Relaxed structures from a DFT study of an N vacancy near the interface of Si4O5N2 on Si(001)

They can include metastable forms and reference structures, such as a clean host or a free molecule. Learned potentials proposed many of the starting structures, and made any amorphous part.

A periodic cell (H6N21O54Si154, charge +1), relaxed in r2SCAN:
235
Lattice="11.5491 0 0 0 11.5491 0 -0.5436 -0.5228 28.8671" pbc="T T T"
O 10.935 7.201 0.179
O 0.396 11.43 0.187
Si 4.674 7.531 0.463
Si 10.312 11.462 0.476
Si 9.287 3.846 0.579
O 5.278 6.026 0.644
Si 2.193 3.578 0.671
Si 5.198 3.154 0.803
Si 2.368 7.55 0.941
Si 1.91 11.497 0.869
Si 9.505 7.42 1.023
O 5.669 8.331 1.525
Si 9.58 1.79 1.812
Si 9.655 9.573 1.919
Si 5.52 1.123 2.022
Si 5.506 5.161 2.047
Si 1.837 5.538 2.017
Si 1.944 9.507 2.134
Si 1.856 1.826 2.207
Si 9.433 5.497 2.247
Si 5.689 9.647 2.473
Si 7.593 1.649 3.208
Si 11.383 1.851 3.398
Si 7.434 5.538 3.413
Si 11.461 5.555 3.426
Si -0.059 9.482 3.406
Si 7.797 9.591 3.438
Si 3.752 1.658 3.54
Si 3.685 5.518 3.491
Si 3.689 9.54 3.666
Si 7.52 3.58 4.714
Si 7.552 7.54 4.715
Si 11.439 7.527 4.75
Si 11.419 11.433 4.744
Si 11.428 3.69 4.845
Si 3.743 7.482 4.834
Si 7.633 11.454 4.817
Si 3.756 3.62 4.865
Si 3.689 11.411 5.005
Si 9.453 3.667 6.134
Si 9.49 7.528 6.106
Si 1.802 3.645 6.204
Si 5.676 3.637 6.198
Si 1.783 7.524 6.163
Si 5.675 7.547 6.166
Si 1.714 11.416 6.222
Si 5.693 11.396 6.202
Si 9.538 11.424 6.175
Si 1.795 5.603 7.542
Si 5.674 5.605 7.526
Si 9.464 5.611 7.503
Si 1.749 9.461 7.516
Si 5.647 9.465 7.544
Si 9.48 9.464 7.494
Si 5.656 1.739 7.58
Si 1.768 1.757 7.594
Si 9.501 1.774 7.556
Si 3.712 1.737 8.915
Si 7.572 1.744 8.924
Si -0.143 1.763 8.945
Si -0.152 5.612 8.896
Si 3.729 5.622 8.902
Si 7.57 5.628 8.915
Si -0.156 9.473 8.887
Si 3.678 9.486 8.865
Si 7.571 9.48 8.896
Si 7.548 3.677 10.249
Si 3.683 7.586 10.246
Si -0.148 -0.174 10.302
Si 3.682 -0.179 10.282
Si 7.549 -0.168 10.309
Si -0.144 3.685 10.278
Si 3.709 3.668 10.251
Si -0.147 7.571 10.251
Si 7.555 7.573 10.264
Si 9.46 3.644 11.599
Si 1.793 3.656 11.63
Si 5.624 3.684 11.615
Si 1.766 7.555 11.646
Si 9.486 7.603 11.613
Si 5.605 7.656 11.601
Si 1.782 -0.176 11.686
Si 5.588 -0.163 11.656
Si 9.478 -0.158 11.674
Si 9.493 5.614 12.83
Si 5.551 5.693 12.842
Si 5.577 1.76 13.011
Si 9.455 1.762 13.045
Si 1.766 5.586 12.959
Si 1.757 1.755 13.058
Si 1.81 9.459 13.08
Si 5.629 9.523 13.106
Si 9.462 9.493 13.068
Si 7.529 5.778 14.038
Si -0.209 5.448 14.246
Si 3.703 5.677 14.305
Si -0.179 1.718 14.44
Si 7.491 1.73 14.379
Si 3.684 1.818 14.436
Si -0.148 9.427 14.407
Si 3.721 9.466 14.523
Si 7.567 9.629 14.513
Si 7.33 3.865 15.285
Si -0.134 7.37 15.537
Si 7.53 7.552 15.588
Si 3.609 3.816 15.749
Si -0.191 -0.223 15.819
Si 3.733 -0.094 15.821
Si -0.272 3.627 15.834
Si 3.732 7.482 15.868
Si 7.618 -0.008 16.064
Si 9.056 3.868 16.763
Si 5.621 4.461 16.796
Si 9.474 7.088 16.792
Si 5.774 6.815 16.948
Si 1.68 6.895 16.932
Si 1.742 0.185 17.033
H 1.735 1.685 17.044
Si 1.69 4.39 17.06
Si 5.571 -0.032 17.324
N 9.255 5.435 17.436
Si 9.669 -0.028 17.495
O 8.293 2.763 17.789
O 1.366 7.858 18.236
O 5.345 10.128 18.232
O 6.034 3.972 18.344
N 5.637 1.359 18.439
N 9.734 7.645 18.432
O 6.259 7.008 18.51
O 9.459 10.242 18.473
O 10.214 1.114 18.575
Si 6.888 2.616 18.616
O 1.936 3.738 18.553
Si 9.647 6.021 18.976
Si 1.817 -0.036 19.374
Si 9.359 8.951 19.439
O 11.076 5.456 19.488
N 3.536 -0.082 19.626
O 3.396 8.685 19.589
Si 4.405 9.961 19.573
Si 1.786 8.389 19.699
Si 4.513 1.345 19.791
Si 7.089 7.106 19.902
N 1.013 1.505 19.965
Si 1.876 3.065 20.029
N 7.768 8.701 20.038
Si 10.839 1.327 20.077
O 7.376 2.356 20.128
N 1.161 10.005 20.071
N 8.428 5.965 20.157
N 3.445 2.556 20.553
O 1.318 7.12 20.69
O 7.529 -0.258 20.829
Si 0.397 5.727 20.836
O 10.344 9.037 20.78
O 5.387 9.74 20.84
O 10.105 2.512 20.921
H 6.085 6.892 20.948
O 10.611 0.009 20.985
O 1.271 4.312 20.985
Si 6.992 9.786 21.092
Si -0.117 10.187 21.212
Si 7.008 1.226 21.255
N 5.327 1.203 21.358
Si 8.952 5.701 21.767
N 10.692 5.931 22.047
H 2.866 0.552 22.086
Si 3.823 1.662 22.052
Si 9.208 2.711 22.28
O 8.589 4.2 22.252
O 7.946 1.699 22.485
O 8.023 6.74 22.616
O 7.299 9.33 22.635
O 0.533 10.283 22.716
Si 7.185 7.895 23.377
O 5.581 7.568 23.463
O 3.826 2.144 23.617
O 10.13 2.486 23.584
H 1.02 4.565 23.729
Si 10.919 6.197 23.732
O 10.831 7.776 24.146
Si 0.979 10.87 24.186
N 0.79 5.389 24.27
O 2.472 -0.043 24.387
H 7.033 4.435 24.35
O 9.587 5.607 24.473
O 3.196 8.213 24.453
O -0.019 0.521 24.575
Si 4.65 7.567 24.779
Si 3.522 1.104 24.861
Si 10.436 1.645 24.923
N 7.761 7.822 24.996
N 7.055 5.015 25.178
O 4.914 0.366 25.272
Si 8.33 6.151 25.339
N 0.863 9.539 25.269
O 4.52 6.05 25.397
Si 10.879 8.781 25.43
O 9.714 9.905 25.508
O 9.138 0.907 25.562
Si 2.137 8.483 25.668
Si 1.27 5.473 25.918
O 11.019 2.701 25.99
O 1.686 7.006 26.132
N 5.288 8.511 26.081
N 7.14 10.586 26.136
O 3.038 1.951 26.152
Si 5.687 5.198 26.175
Si 6.958 8.853 26.166
Si 8.813 11.036 26.267
O 2.423 4.444 26.405
Si 5.857 0.155 26.581
N 5.058 3.744 26.828
O 10.852 7.92 26.796
Si 3.382 3.296 27.025
N -0.063 5.202 26.979
N 8.834 6.171 26.963
O 2.895 9.036 26.99
O 6.634 1.508 27.075
Si -0.437 3.566 27.341
O 6.259 6.095 27.431
Si 10.438 6.48 27.431
Si 4.345 8.508 27.526
O 7.446 8.405 27.658
O 9.146 -0.473 27.853
Si 6.091 2.818 27.898
Si 7.623 6.802 27.994
O 0.688 2.85 28.245
O 9.798 3.498 28.242
H 1.259 7.162 28.457
Si 4.345 -0.325 28.609
O 7.354 3.551 28.599
O 4.833 9.665 28.585
O 2.691 -0.32 28.743
N 3.19 2.967 28.744

A periodic cell (H6N21O54Si154, charge +1), relaxed in r2SCAN:
235
Lattice="11.5491 0 0 0 11.5491 0 -0.5436 -0.5228 28.8671" pbc="T T T"
O 10.92 7.274 0.157
O 0.365 11.361 0.303
O 3.321 11.311 0.419
Si 9.298 3.773 0.527
O 5.157 6.145 0.535
Si 10.262 11.402 0.497
Si 2.209 3.59 0.626
Si 4.615 7.679 0.587
Si 5.214 3.344 0.814
Si 2.297 7.661 0.946
Si 9.467 7.416 0.982
Si 4.797 11.295 1.137
Si 1.783 11.382 1.158
Si 9.552 1.769 1.822
O 5.493 8.087 1.912
Si 9.554 9.548 1.949
Si 5.471 5.334 1.978
Si 1.798 5.583 1.961
Si 1.808 1.878 2.232
Si 9.345 5.478 2.186
Si 5.45 1.619 2.293
Si 1.799 9.433 2.384
Si 5.589 9.603 2.495
Si 7.603 1.742 3.317
Si 11.332 1.868 3.424
Si 7.382 5.622 3.402
Si 11.392 5.566 3.375
Si 3.641 5.608 3.461
Si 11.322 9.456 3.526
Si 7.696 9.64 3.469
Si 3.605 1.808 3.711
Si 3.619 9.618 3.806
Si 7.514 7.59 4.743
Si 7.49 3.685 4.752
Si 11.369 3.734 4.846
Si 11.343 7.487 4.8
Si 11.358 11.457 4.79
Si 7.59 -0.049 4.858
Si 3.668 3.782 4.945
Si 3.691 7.519 4.883
Si 3.63 -0.042 5.099
Si 5.657 -0.103 6.247
Si 9.486 -0.088 6.221
Si 5.631 3.701 6.223
Si 9.414 3.732 6.169
Si 1.716 7.549 6.187
Si 9.42 7.534 6.163
Si 5.636 7.572 6.195
Si 1.644 -0.094 6.281
Si 1.716 3.724 6.253
Si 1.699 9.486 7.545
Si 9.446 9.489 7.525
Si 1.714 1.813 7.623
Si 5.62 1.794 7.604
Si 9.457 1.822 7.58
Si 5.641 5.645 7.568
Si 9.421 5.641 7.567
Si 1.733 5.656 7.601
Si 5.611 9.495 7.564
Si 3.673 1.77 8.928
Si 7.535 1.782 8.949
Si 3.692 5.647 8.929
Si 3.641 9.505 8.879
Si 7.535 9.502 8.918
Si 11.354 9.497 8.921
Si 11.361 1.804 8.974
Si 7.529 5.647 8.963
Si 11.349 5.653 8.953
Si 3.656 -0.155 10.286
Si -0.175 -0.144 10.32
Si 7.522 -0.143 10.322
Si -0.172 3.713 10.314
Si 3.682 3.69 10.271
Si 7.52 3.698 10.287
Si -0.177 7.604 10.294
Si 3.657 7.609 10.265
Si 7.528 7.598 10.291
Si 5.596 3.696 11.639
Si 9.435 3.658 11.628
Si 9.457 7.62 11.641
Si 5.581 7.672 11.618
Si 1.765 -0.161 11.693
Si 5.563 -0.15 11.664
Si 9.453 -0.143 11.686
Si 1.774 3.668 11.651
Si 1.748 7.57 11.668
Si 9.478 5.626 12.852
Si 5.536 5.706 12.855
Si 5.563 1.765 13.022
Si 1.759 5.597 12.974
Si 1.75 1.761 13.068
Si 9.444 1.77 13.061
Si 1.807 9.472 13.087
Si 5.615 9.534 13.116
Si 9.447 9.506 13.081
Si 7.513 5.781 14.051
Si -0.213 5.444 14.252
Si 3.697 5.68 14.321
Si -0.181 1.709 14.444
Si 7.481 1.728 14.385
Si 3.677 1.814 14.446
Si -0.151 9.426 14.399
Si 3.716 9.463 14.535
Si 7.556 9.63 14.519
Si 7.328 3.861 15.29
Si -0.123 7.371 15.526
Si 7.527 7.554 15.597
Si -0.181 -0.238 15.814
Si 3.74 -0.101 15.824
Si -0.26 3.614 15.831
Si 3.617 3.81 15.754
Si 3.737 7.478 15.886
Si 7.628 -0.014 16.057
Si 9.075 3.856 16.743
Si 5.629 4.439 16.814
Si 9.49 7.086 16.771
Si 1.682 6.884 16.932
Si 1.751 0.164 17.033
H 1.732 1.663 17.05
Si 5.783 6.793 16.958
Si 1.702 4.374 17.06
Si 5.592 -0.051 17.31
N 9.302 5.427 17.399
Si 9.683 -0.049 17.481
O 8.319 2.755 17.776
O 1.359 7.844 18.233
O 5.381 10.098 18.207
N 5.667 1.333 18.425
O 6.057 3.941 18.356
N 9.78 7.627 18.411
O 10.252 1.106 18.532
O 1.975 3.699 18.539
O 6.294 6.957 18.514
O 9.463 10.226 18.467
Si 6.92 2.585 18.609
Si 9.723 5.996 18.935
Si 1.856 -0.07 19.369
O 11.157 5.434 19.445
Si 9.387 8.923 19.424
O 3.423 8.653 19.543
Si 4.439 9.923 19.545
N 3.575 -0.118 19.608
Si 1.816 8.364 19.689
Si 4.554 1.307 19.782
Si 7.156 7.028 19.888
Si 10.88 1.305 20.035
N 1.057 1.471 19.952
Si 1.931 3.025 20.016
N 7.806 8.636 20.024
O 7.431 2.281 20.106
N 8.51 5.891 20.112
N 1.2 9.978 20.076
N 3.495 2.516 20.545
O 1.379 7.086 20.679
O 7.56 -0.337 20.835
Si 0.47 5.685 20.804
O 10.376 9.007 20.762
O 5.411 9.678 20.813
O 10.612 -0.022 20.91
O 10.164 2.484 20.894
H 6.167 6.787 20.939
O 1.347 4.281 20.966
Si 7.013 9.708 21.08
Si 7.057 1.159 21.24
Si -0.103 10.175 21.186
N 5.375 1.156 21.343
Si 9.049 5.606 21.713
Si 3.877 1.618 22.048
N 10.781 5.845 22.023
H 2.912 0.515 22.069
O 8.654 4.126 22.23
Si 9.271 2.639 22.262
O 8.008 1.629 22.461
O 8.133 6.646 22.544
O 7.296 9.212 22.613
O 0.505 10.342 22.694
Si 7.239 7.744 23.296
O 5.66 7.314 23.354
O 3.897 2.087 23.614
O 10.194 2.399 23.56
H 1.429 4.877 23.704
Si 10.996 6.143 23.71
O 10.808 7.728 24.064
Si 1 10.861 24.171
O 2.499 -0.073 24.332
H 7.115 4.316 24.321
N 0.907 5.482 24.325
O 3.256 8.024 24.355
O 9.705 5.485 24.462
O 0.048 0.513 24.683
Si 4.73 7.411 24.675
Si 3.563 1.041 24.851
Si 10.478 1.638 24.949
N 7.876 7.671 24.89
N 0.919 9.449 25.143
N 7.159 4.874 25.164
O 4.927 0.253 25.252
Si 8.427 6.019 25.3
Si 10.939 8.723 25.341
O 4.632 5.928 25.37
O 9.823 9.886 25.453
O 9.187 0.895 25.602
Si 2.255 8.488 25.569
N 5.427 8.519 25.781
O 10.96 2.766 25.994
Si 1.396 5.55 25.978
Si 7.106 8.751 25.98
N 7.289 10.48 25.955
O 3.052 1.895 26.131
Si 5.779 5.056 26.157
Si 8.901 10.98 26.228
O 1.894 7.067 26.287
O 2.511 4.439 26.379
Si 5.843 -0.275 26.494
O 3.042 9.421 26.637
O 10.914 7.879 26.716
N 5.136 3.571 26.77
N 8.896 6.108 26.934
Si 3.424 3.245 26.987
N 0.045 5.24 27.011
Si 4.587 9.265 27.078
Si -0.379 3.605 27.345
O 6.233 1.034 27.398
O 6.317 5.969 27.408
Si 10.48 6.482 27.42
O 7.488 8.343 27.516
O 9.178 10.988 27.836
Si 6.064 2.589 27.899
Si 7.645 6.756 27.919
O 0.752 2.806 28.172
O 7.508 3.175 28.33
O 4.577 8.204 28.326
O 9.948 3.626 28.38
H 1.157 7.449 28.508
N 3.21 2.997 28.718

A periodic cell (H6N21O54Si154, net moment 1 μB), relaxed in r2SCAN:
235
Lattice="11.5491 0 0 0 11.5491 0 -0.5436 -0.5228 28.8671" pbc="T T T"
O 10.89 7.271 0.182
O 3.263 11.295 0.33
O 0.348 11.354 0.311
O 5.08 6.133 0.509
Si 4.537 7.669 0.54
Si 10.247 11.393 0.498
Si 2.206 3.561 0.634
Si 9.283 3.798 0.553
Si 5.217 3.3 0.817
Si 4.85 11.33 0.907
Si 9.428 7.436 0.989
Si 2.247 7.64 0.994
Si 1.797 11.362 1.139
O 5.555 8.179 1.706
Si 9.519 1.768 1.819
Si 5.432 5.324 1.941
Si 1.77 5.553 1.977
Si 9.505 9.563 1.967
Si 1.81 1.852 2.236
Si 9.314 5.499 2.202
Si 5.397 1.566 2.275
Si 1.777 9.434 2.402
Si 5.493 9.677 2.391
Si 7.545 1.738 3.299
Si 11.317 1.861 3.408
Si 7.331 5.632 3.389
Si 11.363 5.562 3.386
Si 7.591 9.652 3.432
Si 3.621 5.582 3.465
Si 11.292 9.455 3.523
Si 3.608 1.795 3.72
Si 3.632 9.536 3.789
Si 7.448 3.683 4.731
Si 7.465 7.606 4.72
Si 7.556 -0.054 4.843
Si 11.336 3.721 4.844
Si 11.313 7.488 4.804
Si 11.332 11.453 4.787
Si 3.644 7.487 4.901
Si 3.632 3.759 4.952
Si 3.61 11.455 5.062
Si 9.376 7.533 6.145
Si 5.625 -0.111 6.234
Si 9.454 -0.092 6.207
Si 5.6 3.696 6.22
Si 9.375 3.727 6.155
Si 1.681 7.523 6.201
Si 5.601 7.558 6.192
Si 1.635 -0.109 6.262
Si 1.684 3.724 6.257
Si 1.675 9.477 7.538
Si 9.42 9.486 7.514
Si 1.693 1.799 7.609
Si 5.593 1.786 7.595
Si 9.426 1.817 7.569
Si 1.69 5.644 7.615
Si 5.616 5.638 7.568
Si 9.389 5.639 7.555
Si 5.586 9.488 7.555
Si 3.649 1.768 8.922
Si 7.509 1.777 8.943
Si 3.663 5.644 8.926
Si 3.619 9.503 8.873
Si 7.511 9.498 8.909
Si 11.33 9.493 8.912
Si 11.338 1.798 8.96
Si 7.504 5.641 8.96
Si 11.311 5.646 8.957
Si 3.637 -0.157 10.281
Si 7.501 -0.147 10.316
Si 11.352 -0.147 10.311
Si 3.661 3.688 10.269
Si 7.499 3.692 10.285
Si 11.35 3.705 10.31
Si 3.637 7.608 10.261
Si 7.509 7.596 10.285
Si 11.349 7.603 10.29
Si 1.752 3.67 11.646
Si 5.576 3.695 11.637
Si 9.414 3.652 11.628
Si 9.437 7.621 11.638
Si 5.563 7.672 11.613
Si 1.745 -0.16 11.687
Si 5.545 -0.149 11.662
Si 9.434 -0.144 11.681
Si 1.728 7.573 11.663
Si 9.463 5.627 12.845
Si 5.523 5.709 12.853
Si 5.55 1.766 13.023
Si 1.745 5.601 12.97
Si 1.735 1.763 13.063
Si 9.428 1.767 13.06
Si 1.791 9.476 13.084
Si 5.602 9.534 13.113
Si 9.433 9.508 13.077
Si 7.502 5.785 14.049
Si -0.228 5.456 14.246
Si 3.686 5.686 14.319
Si -0.195 1.712 14.441
Si 7.47 1.731 14.388
Si 3.662 1.819 14.444
Si -0.166 9.436 14.399
Si 3.704 9.467 14.532
Si 7.546 9.631 14.517
Si 7.321 3.867 15.293
Si -0.132 7.381 15.525
Si 7.525 7.557 15.599
Si -0.19 -0.229 15.819
Si 3.732 -0.096 15.822
Si -0.271 3.624 15.818
Si 3.608 3.817 15.752
Si 3.733 7.484 15.887
Si 7.628 -0.015 16.056
Si 9.073 3.87 16.741
Si 5.622 4.446 16.815
Si 9.489 7.098 16.782
Si 1.675 6.9 16.93
Si 1.746 0.163 17.036
Si 1.686 4.39 17.043
Si 5.785 6.8 16.963
H 1.729 1.662 17.063
Si 5.594 -0.047 17.298
N 9.308 5.436 17.407
Si 9.683 -0.047 17.496
O 8.325 2.764 17.777
O 1.355 7.86 18.236
O 5.387 10.104 18.198
N 5.676 1.337 18.415
O 6.056 3.946 18.357
N 9.789 7.635 18.425
O 1.939 3.713 18.523
O 6.317 6.966 18.514
O 9.477 10.229 18.485
O 10.243 1.1 18.562
Si 6.925 2.593 18.605
Si 9.735 6.002 18.942
Si 1.857 -0.065 19.373
Si 9.406 8.929 19.445
O 11.169 5.445 19.456
O 3.43 8.661 19.532
Si 4.444 9.932 19.534
N 3.58 -0.11 19.596
Si 1.825 8.372 19.692
Si 4.557 1.317 19.762
Si 7.174 7.035 19.894
N 1.057 1.477 19.954
Si 1.92 3.035 19.995
N 7.82 8.646 20.039
Si 10.883 1.302 20.059
O 7.432 2.296 20.105
N 8.527 5.894 20.122
N 1.216 9.984 20.1
N 3.493 2.536 20.495
O 1.401 7.092 20.679
O 7.553 -0.315 20.843
Si 0.486 5.696 20.814
O 10.396 9.017 20.786
O 5.415 9.691 20.803
O 10.163 2.484 20.908
H 6.18 6.784 20.935
O 10.642 -0.016 20.96
O 1.354 4.284 20.963
Si 7.015 9.725 21.082
Si 7.049 1.184 21.244
Si -0.074 10.176 21.23
N 5.365 1.19 21.334
Si 9.077 5.625 21.725
H 2.911 0.546 22.043
Si 3.855 1.668 22.008
N 10.806 5.871 22.036
Si 9.277 2.647 22.281
O 8.685 4.146 22.251
O 7.995 1.658 22.467
O 8.18 6.694 22.531
O 7.283 9.235 22.617
O 0.549 10.329 22.741
O 5.683 7.263 23.256
Si 7.246 7.757 23.283
O 3.8 2.209 23.545
O 10.206 2.375 23.567
Si 11.027 6.161 23.729
H 1.333 4.719 23.757
O 10.934 7.745 24.121
O 3.216 7.908 24.222
Si 1.072 10.876 24.211
O 2.582 -0.06 24.339
H 7.153 4.326 24.33
N 0.906 5.434 24.33
O 9.703 5.547 24.459
Si 4.718 7.347 24.55
O 0.116 0.535 24.702
Si 3.609 1.132 24.785
N 7.844 7.697 24.886
O 5.072 0.466 25.026
Si 10.502 1.625 24.965
N 7.18 4.887 25.17
N 1.029 9.489 25.237
O 4.637 5.884 25.283
Si 8.422 6.063 25.307
Si 11.031 8.742 25.405
O 9.878 9.877 25.462
O 9.217 0.857 25.59
Si 2.367 8.445 25.551
N 5.362 8.495 25.648
N 7.272 10.489 25.905
O 10.944 2.772 26.004
Si 1.381 5.531 25.986
Si 7.014 8.768 25.963
O 3.1 1.91 26.107
Si 5.778 5.068 26.137
Si 8.903 10.945 26.22
Si 5.897 -0.095 26.314
O 1.873 7.052 26.257
O 2.495 4.429 26.394
N 5.13 3.609 26.777
O 10.949 7.903 26.776
Si 4.223 9.051 26.805
N 8.885 6.175 26.937
Si 3.431 3.253 27.003
N 0.024 5.245 27.022
O 6.367 1.154 27.236
O 4.795 10.556 27.16
Si -0.391 3.607 27.364
O 6.292 6.004 27.378
Si 10.475 6.5 27.447
O 7.377 8.373 27.502
O 9.159 10.948 27.828
Si 6.079 2.631 27.888
Si 7.608 6.799 27.916
O 4.262 8.101 28.124
O 0.744 2.801 28.173
O 7.487 3.269 28.36
O 9.935 3.629 28.394
H 1.133 7.4 28.535
N 3.207 2.971 28.716

A periodic cell (H6N21O54Si154, net moment 1 μB), relaxed in r2SCAN:
235
Lattice="11.5491 0 0 0 11.5491 0 -0.5436 -0.5228 28.8671" pbc="T T T"
O 10.918 7.309 0.165
O 0.418 11.325 0.342
O 3.352 11.297 0.421
Si 9.271 3.691 0.466
O 5.14 6.111 0.538
Si 10.319 11.379 0.526
Si 2.234 3.575 0.646
Si 4.617 7.647 0.627
Si 5.262 3.227 0.737
Si 9.46 7.43 0.992
Si 2.304 7.639 0.991
Si 4.904 11.292 1.066
Si 1.861 11.351 1.183
Si 9.581 1.744 1.838
Si 5.492 5.244 1.929
O 5.547 8.097 1.885
Si 1.812 5.553 1.985
Si 9.541 9.547 1.981
Si 9.316 5.44 2.124
Si 1.853 1.855 2.249
Si 5.448 1.582 2.306
Si 1.823 9.414 2.426
Si 5.517 9.622 2.518
Si 7.598 1.729 3.313
Si 11.368 5.53 3.348
Si 11.365 1.848 3.428
Si 7.376 5.598 3.382
Si 3.666 5.537 3.465
Si 11.328 9.434 3.533
Si 7.644 9.629 3.47
Si 3.644 1.791 3.737
Si 3.638 9.506 3.864
Si 7.486 3.667 4.745
Si 7.501 7.572 4.729
Si 11.361 3.715 4.847
Si 11.326 7.453 4.792
Si 11.364 11.435 4.798
Si 7.589 -0.064 4.86
Si 3.669 7.435 4.923
Si 3.65 3.744 4.978
Si 3.631 11.453 5.087
Si 9.485 -0.103 6.22
Si 5.628 3.683 6.228
Si 9.405 3.715 6.169
Si 1.694 7.485 6.202
Si 5.631 7.533 6.201
Si 9.404 7.509 6.155
Si 5.652 11.426 6.245
Si 1.698 3.715 6.272
Si 1.656 11.431 6.281
Si 1.692 9.452 7.534
Si 9.441 9.469 7.517
Si 1.704 1.79 7.624
Si 5.614 1.774 7.604
Si 9.45 1.805 7.581
Si 1.699 5.627 7.636
Si 5.638 5.621 7.581
Si 9.411 5.623 7.571
Si 5.607 9.47 7.557
Si 3.665 1.758 8.927
Si 3.68 5.631 8.934
Si 3.634 9.485 8.87
Si 7.53 9.484 8.913
Si 11.348 9.477 8.915
Si 7.528 1.765 8.95
Si 11.352 1.788 8.977
Si 7.522 5.627 8.972
Si 11.324 5.631 8.977
Si -0.185 -0.162 10.317
Si 3.646 -0.171 10.28
Si 7.514 -0.16 10.319
Si -0.19 3.692 10.327
Si 3.671 3.676 10.275
Si 7.512 3.679 10.293
Si -0.19 7.593 10.3
Si 3.648 7.596 10.266
Si 7.522 7.585 10.292
Si 9.421 3.642 11.64
Si 5.586 3.686 11.641
Si 9.446 7.613 11.647
Si 5.572 7.663 11.617
Si 1.755 -0.17 11.69
Si 5.553 -0.16 11.66
Si 9.443 -0.155 11.686
Si 1.762 3.659 11.654
Si 1.738 7.563 11.668
Si 9.466 5.618 12.853
Si 5.527 5.699 12.855
Si 5.553 1.756 13.021
Si 1.748 5.591 12.974
Si 1.738 1.753 13.068
Si 9.43 1.756 13.066
Si 1.796 9.467 13.088
Si 5.606 9.528 13.115
Si 9.435 9.5 13.085
Si 7.503 5.778 14.053
Si -0.226 5.444 14.251
Si 3.689 5.677 14.318
Si -0.194 1.707 14.445
Si 7.468 1.724 14.39
Si 3.667 1.812 14.444
Si -0.162 9.426 14.402
Si 3.706 9.462 14.534
Si 7.545 9.628 14.522
Si 7.316 3.86 15.294
Si -0.137 7.371 15.527
Si 7.516 7.553 15.6
Si -0.192 -0.236 15.817
Si 3.733 -0.1 15.823
Si -0.275 3.616 15.829
Si 3.606 3.81 15.752
Si 3.728 7.478 15.882
Si 7.618 -0.015 16.061
Si 9.062 3.864 16.748
Si 5.615 4.445 16.812
Si 9.478 7.09 16.778
Si 1.673 6.887 16.925
Si 1.743 0.175 17.026
H 1.726 1.674 17.041
Si 1.686 4.381 17.049
Si 5.772 6.799 16.962
Si 5.583 -0.045 17.31
N 9.283 5.433 17.412
Si 9.674 -0.041 17.483
O 8.307 2.764 17.785
O 1.354 7.848 18.229
O 5.368 10.107 18.211
N 5.659 1.341 18.427
O 6.04 3.951 18.358
N 9.767 7.636 18.419
O 10.235 1.118 18.537
O 1.95 3.717 18.534
O 6.281 6.97 18.52
O 9.462 10.237 18.474
Si 6.906 2.599 18.612
Si 9.702 6.007 18.946
Si 1.842 -0.054 19.359
Si 9.381 8.936 19.43
O 11.136 5.444 19.455
O 3.41 8.666 19.55
Si 4.424 9.937 19.547
N 3.561 -0.104 19.607
Si 1.803 8.375 19.683
Si 4.541 1.321 19.778
N 1.04 1.486 19.949
Si 7.14 7.053 19.896
Si 10.863 1.32 20.039
Si 1.911 3.041 20.008
N 7.795 8.66 20.027
O 7.41 2.314 20.115
N 8.491 5.915 20.128
N 1.184 9.991 20.056
N 3.48 2.536 20.525
O 1.362 7.101 20.677
O 7.542 -0.303 20.826
Si 0.452 5.7 20.811
O 10.371 9.023 20.769
O 5.399 9.7 20.814
O 10.6 -0.008 20.915
O 10.146 2.499 20.898
H 6.151 6.82 20.949
O 1.33 4.293 20.965
Si 7.002 9.74 21.076
Si 7.039 1.189 21.246
Si -0.103 10.193 21.183
N 5.356 1.182 21.345
Si 9.031 5.639 21.731
Si 3.852 1.654 22.034
N 10.766 5.867 22.029
H 2.892 0.546 22.057
O 8.639 4.155 22.239
Si 9.259 2.667 22.271
O 7.994 1.655 22.467
O 8.126 6.695 22.559
O 7.29 9.261 22.611
O 0.545 10.376 22.67
Si 7.238 7.802 23.313
O 5.665 7.355 23.366
O 3.845 2.156 23.585
O 10.191 2.434 23.562
H 1.324 4.781 23.726
Si 10.984 6.168 23.716
O 10.821 7.756 24.062
Si 1.043 10.892 24.152
O 2.557 -0.066 24.333
H 7.117 4.401 24.32
N 0.885 5.476 24.317
O 3.257 8.036 24.342
O 9.676 5.545 24.465
O 0.101 0.562 24.635
Si 4.741 7.457 24.692
Si 3.583 1.101 24.835
Si 10.538 1.685 24.947
N 7.862 7.768 24.908
N 0.923 9.479 25.11
O 5.012 0.427 25.213
N 7.157 4.943 25.173
Si 8.412 6.104 25.315
Si 10.946 8.76 25.336
O 4.646 5.988 25.413
O 9.84 9.931 25.434
Si 2.233 8.487 25.538
O 9.271 0.951 25.646
N 5.41 8.617 25.769
O 11.057 2.816 25.965
Si 1.375 5.552 25.973
Si 7.081 8.879 25.997
N 7.322 10.625 25.98
O 3.029 1.926 26.111
Si 5.784 5.08 26.185
O 1.853 7.074 26.242
Si 8.959 11.03 26.25
O 2.503 4.46 26.384
Si 5.991 0.112 26.496
O 2.987 9.392 26.637
N 5.139 3.566 26.73
O 10.922 7.924 26.715
N 8.891 6.192 26.939
Si 3.424 3.263 26.985
N 0.029 5.27 27.017
Si 4.505 9.185 27.093
Si -0.373 3.63 27.351
O 6.332 5.979 27.441
Si 10.481 6.529 27.429
O 7.445 8.414 27.52
O 5.125 10.643 27.498
Si 6.068 2.383 27.719
Si 7.634 6.829 27.931
O 9.252 10.998 27.851
O 0.734 2.839 28.211
O 7.526 2.91 28.235
O 9.893 3.62 28.307
O 4.521 8.101 28.282
H 1.191 7.396 28.531
N 3.224 2.977 28.7
